Relaxed structures from a DFT study of a Si dangling bond (backed by three O) near the interface of SiO2 on Si0.75Ge0.25(001) strained to Si

They can include metastable forms and reference structures, such as a clean host or a free molecule. Learned potentials proposed many of the starting structures, and made any amorphous part.

A reaction's end (Ge20H7O69Si113, net moment 1 μB), relaxed in HSE06:
209
Lattice="10.8886 0 0 0 10.8886 0 0.5327 0.1803 30.2467" pbc="T T T"
O 2.823 8.19 0.192
O 8.326 2.71 0.289
Si 1.666 7.094 0.626
Si 1.287 1.27 0.732
Si 4.412 4.124 0.654
Si 3.942 9.313 0.663
Si 7.25 1.564 0.79
Si 7.463 7.377 0.801
Si 9.149 9.108 0.783
Si 9.442 3.777 0.869
Si 2.826 5.418 1.874
Si 2.823 0.028 1.997
Si 8.325 5.521 2.001
Si 0.101 8.197 1.99
Si 5.587 8.201 1.972
Si 5.68 2.768 2.071
Si 8.291 10.851 2.124
Si 0.054 2.602 2.196
Si 4.212 1.402 3.341
Si 1.509 4.067 3.333
Si 4.209 6.776 3.285
Si 6.998 4.146 3.418
Si 9.704 6.805 3.398
Si 1.472 9.545 3.368
Si 6.855 9.549 3.431
Si 9.616 1.279 3.54
Si 2.879 2.759 4.726
Si 2.874 8.169 4.674
Si 8.3 8.187 4.726
Si 8.313 2.756 4.795
Ge 0.146 5.406 4.774
Ge 5.535 5.444 4.763
Ge 5.507 10.911 4.805
Ge 0.125 10.817 4.858
Ge 1.539 6.831 6.146
Ge 1.521 1.395 6.165
Ge 6.931 1.409 6.19
Si 4.191 4.076 6.172
Si 9.664 4.058 6.192
Ge 6.947 6.839 6.161
Si 4.154 9.499 6.156
Si 9.609 9.475 6.207
Si 8.306 5.427 7.532
Si 5.543 8.194 7.539
Si 11.004 8.151 7.542
Si 2.845 10.871 7.544
Si 11.014 2.725 7.569
Si 5.548 2.757 7.561
Si 2.871 5.443 7.555
Si 8.293 10.884 7.558
Si 4.185 1.381 8.879
Si 9.636 1.37 8.924
Si 1.513 4.067 8.902
Si 6.95 4.082 8.907
Si 4.203 6.831 8.919
Si 9.651 6.79 8.889
Si 1.477 9.512 8.894
Si 6.916 9.534 8.903
Si 8.294 8.161 10.223
Si 2.881 2.738 10.274
Si 8.297 2.745 10.298
Ge 5.573 5.438 10.295
Ge 11.003 5.404 10.278
Si 2.847 8.2 10.281
Ge 5.524 10.91 10.277
Ge 10.993 10.858 10.3
Si 9.593 9.471 11.648
Ge 1.532 1.369 11.682
Ge 6.889 1.416 11.712
Si 4.216 4.066 11.695
Si 9.652 4.063 11.706
Ge 1.511 6.793 11.682
Ge 6.974 6.832 11.701
Si 4.159 9.568 11.685
Si 11.034 2.718 13.044
Si 10.932 8.108 13.012
Si 5.549 8.237 12.996
Si 8.223 10.818 12.989
Si 2.912 5.429 13.069
Si 8.331 5.43 13.096
Si 2.855 10.903 13.138
Si 5.529 2.783 13.165
Si 9.607 1.288 14.246
Si 1.416 9.434 14.32
Si 1.549 4.054 14.4
Si 4.263 6.887 14.37
Si 6.871 9.526 14.426
Si 6.97 4.136 14.499
Si 9.637 6.803 14.495
Si 4.175 1.419 14.562
Si 10.889 10.753 15.586
Si 8.368 2.649 15.685
Si 2.803 8.158 15.699
Ge 11.086 5.412 15.8
Ge 5.766 5.744 15.839
Si 8.253 8.213 15.8
Si 3.009 2.972 15.941
Ge 5.573 10.916 15.902
O 1.053 0.876 16.326
Si 10.066 3.621 16.96
Si 7.295 1.166 17.141
Si 4.197 4.601 17.071
Si 1.807 6.572 17.113
Si 3.955 9.608 17.096
Si 9.401 9.753 17.078
Si 0.795 2.014 17.447
O 2.301 2.628 17.436
Ge 6.93 7.178 17.507
O 3.019 5.604 17.637
O 8.363 10.908 17.632
H 3.023 10.533 17.794
O 5.018 3.982 18.331
H 9.623 4.005 18.311
O 6.804 2.026 18.436
O 1.09 7.213 18.423
O 9.984 8.961 18.391
Si 5.334 8.569 18.622
O 11.185 1.254 18.783
Si 6.313 3.416 19.1
O 7.54 4.482 19.153
O 9.585 6.43 19.201
Si 10.626 7.682 19.158
Si 8.008 6.031 19.391
O 5.928 9.864 19.458
O 4.76 7.546 19.777
Si 10.912 1.273 20.37
O 5.826 3.127 20.595
O 11.046 8.172 20.639
O 9.327 1.215 20.747
O 0.663 2.637 20.912
O 4.644 0.808 21.003
O 7.749 6.326 20.979
Si 5.636 10.428 20.951
O 0.692 10.809 20.976
O 3.248 2.983 21.261
Si 4.574 7.691 21.383
Si 4.708 2.358 21.462
O 1.597 4.993 21.646
Si 10.925 9.464 21.599
O 7.034 10.917 21.566
O 3.054 7.286 21.74
Si 8.587 0.27 21.846
Si 1.776 3.375 21.808
O 4.935 9.223 21.783
O 9.344 9.73 21.839
O 5.541 6.71 22.215
Si 7.029 6.127 22.421
Si 2.333 6.1 22.566
O 6.98 4.572 22.885
O 5.22 2.538 22.987
O 0.763 9.185 23.003
O 8.729 0.947 23.296
O 1.503 2.855 23.308
O 3.466 5.274 23.369
O 7.738 6.97 23.608
O 1.333 6.726 23.66
H 2.862 0.376 23.761
Si 6.2 3.508 23.834
H 3.534 11.011 23.959
H 1.949 3.263 24.055
Si 0.665 8.096 24.185
O 10.028 7.781 24.526
Si 8.085 1.215 24.742
O 7.205 2.569 24.674
O 5.323 4.348 24.903
Si 3.916 5.125 24.901
Si 8.592 7.239 24.955
O 7.177 10.82 25.18
O 1.386 8.657 25.499
O 2.735 4.226 25.563
O 4.062 6.574 25.581
O 9.317 1.457 25.757
O 8.739 5.842 25.773
O 7.942 8.383 25.909
O 5.43 8.84 25.983
Si 6.873 9.571 26.175
O 0.76 2.695 26.41
Si 4.542 7.664 26.675
Si 2.144 9.453 26.69
Si 10.154 2.246 26.882
Si 2.031 3.578 26.865
O 9.362 3.625 27.225
Si 8.977 5.204 27.242
O 3.235 8.387 27.308
O 3.123 2.641 27.589
O 5.306 4.158 27.676
O 6.914 10.196 27.675
O 1.618 4.784 27.844
O 5.4 6.838 27.784
O 1.052 9.936 27.796
O 5.362 1.458 28.015
O 10.186 6.037 27.954
O 10.34 1.193 28.105
O 7.608 5.378 28.074
Si 4.569 2.838 28.275
Si 6.028 5.455 28.351
Si 6.151 0.244 28.753
Si 0.579 5.537 28.817
Si 11.008 10.778 28.816
O 1.389 6.73 29.543
O 9.906 9.77 29.454
H 7.72 7.32 29.613
O 5.111 10.205 29.578
O 7.22 0.946 29.73
O 4.406 3.15 29.856
O 10.908 4.472 29.884
H 2.378 2.401 30.017
O 5.775 5.374 29.955
O 0.967 0.363 30.101

A reaction's end (Ge20H7O69Si113, net moment 1 μB), relaxed in HSE06:
209
Lattice="10.8886 0 0 0 10.8886 0 0.5327 0.1803 30.2467" pbc="T T T"
O 2.832 8.188 0.201
O 8.334 2.708 0.298
Si 1.675 7.092 0.636
Si 1.296 1.266 0.742
Si 4.42 4.121 0.666
Si 3.951 9.31 0.672
Si 7.259 1.562 0.8
Si 7.473 7.375 0.81
Si 9.161 9.104 0.789
Si 9.452 3.774 0.879
Si 2.835 5.416 1.885
Si 2.831 0.025 2.007
Si 8.334 5.519 2.011
Si 0.11 8.195 2
Si 5.597 8.198 1.981
Si 5.689 2.765 2.082
Si 8.302 10.847 2.13
Si 0.063 2.599 2.206
Si 1.518 4.064 3.343
Si 4.218 6.774 3.295
Si 4.221 1.399 3.351
Si 7.007 4.144 3.428
Si 9.713 6.803 3.408
Si 1.481 9.543 3.378
Si 6.865 9.547 3.439
Si 9.625 1.276 3.549
Si 2.888 2.756 4.736
Si 2.883 8.167 4.684
Si 8.309 8.185 4.736
Si 8.322 2.753 4.805
Ge 0.155 5.404 4.784
Ge 5.545 5.442 4.773
Ge 5.517 10.908 4.814
Ge 0.134 10.815 4.868
Ge 1.53 1.393 6.175
Ge 6.94 1.407 6.199
Si 4.199 4.074 6.182
Si 9.673 4.055 6.202
Ge 1.548 6.829 6.156
Ge 6.956 6.837 6.17
Si 4.164 9.497 6.166
Si 9.618 9.473 6.217
Si 8.315 5.425 7.542
Si 5.552 8.192 7.549
Si 0.134 2.723 7.579
Si 5.557 2.755 7.571
Si 2.88 5.441 7.564
Si 11.013 8.149 7.552
Si 2.854 10.869 7.553
Si 8.301 10.882 7.567
Si 4.193 1.379 8.889
Si 9.644 1.368 8.934
Si 1.522 4.066 8.912
Si 6.959 4.08 8.917
Si 4.212 6.829 8.928
Si 9.659 6.788 8.899
Si 1.486 9.51 8.904
Si 6.925 9.532 8.913
Si 8.303 8.159 10.233
Si 2.89 2.736 10.284
Si 8.306 2.743 10.308
Ge 5.581 5.436 10.305
Ge 11.011 5.402 10.287
Si 2.856 8.198 10.29
Ge 5.533 10.908 10.286
Ge 11.002 10.856 10.309
Ge 1.54 1.368 11.692
Ge 6.897 1.415 11.722
Si 4.225 4.065 11.705
Si 9.66 4.062 11.716
Ge 1.52 6.791 11.692
Ge 6.983 6.831 11.71
Si 9.601 9.469 11.658
Si 4.168 9.566 11.695
Si 10.94 8.107 13.022
Si 5.557 8.235 13.005
Si 8.231 10.817 12.999
Si 11.043 2.717 13.054
Si 2.92 5.428 13.079
Si 8.339 5.428 13.106
Si 2.864 10.901 13.147
Si 5.537 2.781 13.175
Si 9.615 1.287 14.256
Si 1.425 9.433 14.33
Si 1.558 4.053 14.41
Si 4.271 6.886 14.38
Si 6.879 9.524 14.435
Si 6.978 4.135 14.509
Si 9.645 6.802 14.504
Si 4.184 1.417 14.572
Si 10.897 10.752 15.596
Si 8.376 2.648 15.695
Si 2.811 8.156 15.709
Ge 11.094 5.411 15.809
Ge 5.774 5.743 15.849
Si 8.261 8.211 15.809
Si 3.018 2.971 15.95
Ge 5.581 10.914 15.912
O 1.061 0.873 16.339
Si 10.074 3.621 16.969
Si 4.206 4.6 17.081
Si 1.816 6.57 17.122
Si 3.963 9.606 17.107
Si 9.409 9.751 17.087
Si 7.303 1.165 17.151
O 2.309 2.627 17.445
Si 0.803 2.014 17.458
Ge 6.937 7.178 17.518
O 3.028 5.603 17.647
O 8.37 10.906 17.642
H 3.031 10.532 17.804
O 5.026 3.98 18.341
H 9.631 4.004 18.32
O 6.811 2.024 18.447
O 1.098 7.211 18.432
O 9.992 8.958 18.399
Si 5.342 8.569 18.634
O 11.193 1.258 18.796
Si 6.321 3.414 19.11
O 7.548 4.481 19.161
O 9.592 6.427 19.21
Si 10.633 7.68 19.166
Si 8.015 6.029 19.4
O 5.934 9.866 19.469
O 4.771 7.546 19.79
Si 10.92 1.274 20.382
O 5.835 3.126 20.605
O 11.052 8.17 20.647
O 9.334 1.218 20.758
O 0.671 2.638 20.928
O 4.649 0.81 21.016
O 7.757 6.323 20.988
Si 5.642 10.431 20.962
O 0.698 10.808 20.983
O 3.256 2.989 21.268
Si 4.584 7.692 21.397
Si 4.715 2.362 21.472
Si 10.929 9.463 21.606
O 7.04 10.921 21.576
O 1.603 4.995 21.666
Si 1.784 3.376 21.823
O 3.064 7.284 21.753
O 4.941 9.226 21.794
O 9.348 9.729 21.844
Si 8.594 0.27 21.856
O 5.554 6.716 22.231
Si 7.04 6.127 22.433
Si 2.344 6.101 22.583
O 6.986 4.573 22.897
O 5.223 2.54 22.998
O 0.766 9.183 23.009
O 8.738 0.943 23.307
O 1.518 2.854 23.323
O 3.479 5.274 23.383
O 7.759 6.968 23.616
H 3.194 0.197 23.698
O 1.351 6.732 23.681
Si 6.207 3.507 23.846
H 1.962 3.263 24.07
Si 0.677 8.102 24.2
O 10.044 7.779 24.551
O 7.212 2.565 24.682
Si 8.092 1.212 24.753
O 5.332 4.346 24.918
Si 3.925 5.123 24.916
Si 8.605 7.237 24.968
O 7.186 10.816 25.191
O 1.403 8.685 25.499
O 2.743 4.222 25.574
O 4.068 6.57 25.598
O 9.323 1.457 25.768
O 8.749 5.838 25.784
O 7.951 8.38 25.92
O 5.439 8.835 25.996
Si 6.882 9.567 26.186
H 2.861 10.634 26.187
O 0.766 2.694 26.423
Si 4.546 7.663 26.691
Si 2.156 9.456 26.7
Si 10.16 2.243 26.895
Si 2.038 3.577 26.876
O 9.369 3.622 27.24
Si 8.984 5.201 27.254
O 3.241 8.394 27.311
O 3.13 2.639 27.601
O 5.312 4.158 27.689
O 6.922 10.194 27.686
O 5.402 6.838 27.802
O 1.076 9.945 27.803
O 1.626 4.784 27.853
O 5.369 1.456 28.025
O 10.192 6.034 27.967
O 10.348 1.186 28.115
O 7.613 5.378 28.082
Si 4.576 2.837 28.287
Si 6.034 5.455 28.364
Si 6.159 0.242 28.762
Si 0.587 5.535 28.828
Si 11.022 10.772 28.823
O 9.922 9.76 29.458
O 1.397 6.729 29.554
H 7.728 7.316 29.622
O 5.118 10.204 29.587
O 7.228 0.945 29.739
O 4.414 3.147 29.868
O 10.919 4.469 29.895
H 2.385 2.396 30.025
O 5.784 5.37 29.968
O 0.974 0.358 30.113
